Relaxed crystal structures

V5O6 (Fddd), relaxed in r2SCAN:
{"group": "Fddd", "origin": 2, "cell": {"a": 5.973, "b": 8.364, "c": 17.818}, "sites": [["V", "16g", 0.125, 0.125, 0.2908], ["V", "16g", 0.125, 0.125, 0.4518], ["V", "8b", 0.125, 0.125, 0.625], ["O", "16f", 0.125, 0.3794, 0.125], ["O", "32h", 0.3924, 0.1276, 0.2141]]}

V2O3 (Fddd), relaxed in r2SCAN:
{"group": "Fddd", "origin": 2, "cell": {"a": 5.813, "b": 8.056, "c": 17.602}, "sites": [["V", "16g", 0.125, 0.125, 0.0374], ["V", "16g", 0.125, 0.125, 0.8668], ["O", "16e", 0.9028, 0.125, 0.125], ["O", "32h", 0.6094, 0.3806, 0.0468]]}

LiV4O6 (Ia-3), relaxed in r2SCAN:
{"group": "Ia-3", "cell": {"a": 9.564}, "sites": [["Li", "8a", 0, 0, 0], ["V", "8b", 0.25, 0.25, 0.25], ["V", "24d", 0.9699, 0, 0.25], ["O", "48e", 0.3996, 0.1455, 0.3812]]}

V13O16 (C2), relaxed in r2SCAN:
{"group": "C2", "cell": {"a": 8.314, "b": 11.939, "c": 7.251, "beta": 124.97}, "sites": [["V", "2a", 0, 0, 0], ["V", "2a", 0, 0.2495, 0], ["V", "2a", 0, 0.7304, 0], ["V", "4c", 0.1267, 0.3802, 0.7513], ["V", "4c", 0.1335, 0.8622, 0.7506], ["V", "4c", 0.1423, 0.114, 0.7755], ["V", "4c", 0.2341, 0.5026, 0.4994], ["V", "4c", 0.2383, 0.7415, 0.5105], ["O", "2b", 0, 0.2448, 0.5], ["O", "2b", 0, 0.4959, 0.5], ["O", "2b", 0, 0.7452, 0.5], ["O", "2b", 0, 0.994, 0.5], ["O", "4c", 0.1092, 0.1221, 0.2443], ["O", "4c", 0.1254, 0.8695, 0.2545], ["O", "4c", 0.1294, 0.3701, 0.2664], ["O", "4c", 0.1499, 0.626, 0.2733], ["O", "4c", 0.2328, 0.9882, 0.9787], ["O", "4c", 0.2414, 0.2523, 0.9821]]}

LiV3O4 (I4132), relaxed in r2SCAN:
{"group": "I4_132", "cell": {"a": 8.384}, "sites": [["Li", "8a", 0.125, 0.125, 0.125], ["V", "24h", 0.125, 0.3704, 0.8796], ["O", "24g", 0.125, 0.1274, 0.3774], ["O", "8b", 0.875, 0.875, 0.875]]}

V3O4 (P2/c), relaxed in r2SCAN:
{"group": "P2/c", "cell": {"a": 5.106, "b": 5.863, "c": 5.145, "beta": 111.42}, "sites": [["V", "2e", 0, 0.6398, 0.25], ["V", "2f", 0.5, 0.3675, 0.25], ["V", "2f", 0.5, 0.8841, 0.25], ["O", "4g", 0.2733, 0.1284, -0.0089], ["O", "4g", 0.2568, 0.3856, 0.5065]]}

V5O6 (P-1), relaxed in r2SCAN:
{"group": "P-1", "cell": {"a": 5.107, "b": 5.169, "c": 9.362, "alpha": 101.08, "beta": 99.73, "gamma": 108.99}, "sites": [["V", "2i", 0.0438, 0.2954, 0.0781], ["V", "2i", 0.2118, 0.4502, 0.404], ["V", "2i", 0.2837, 0.0381, 0.5843], ["V", "2i", 0.3917, 0.6248, 0.7488], ["V", "2i", 0.4542, 0.2007, 0.9041], ["O", "2i", 0.0479, 0.3101, 0.5725], ["O", "2i", 0.1388, 0.8607, 0.7532], ["O", "2i", 0.2413, 0.487, 0.9249], ["O", "2i", 0.3017, 0.0521, 0.0705], ["O", "2i", 0.3743, 0.6307, 0.2509], ["O", "2i", 0.4722, 0.2238, 0.4264]]}
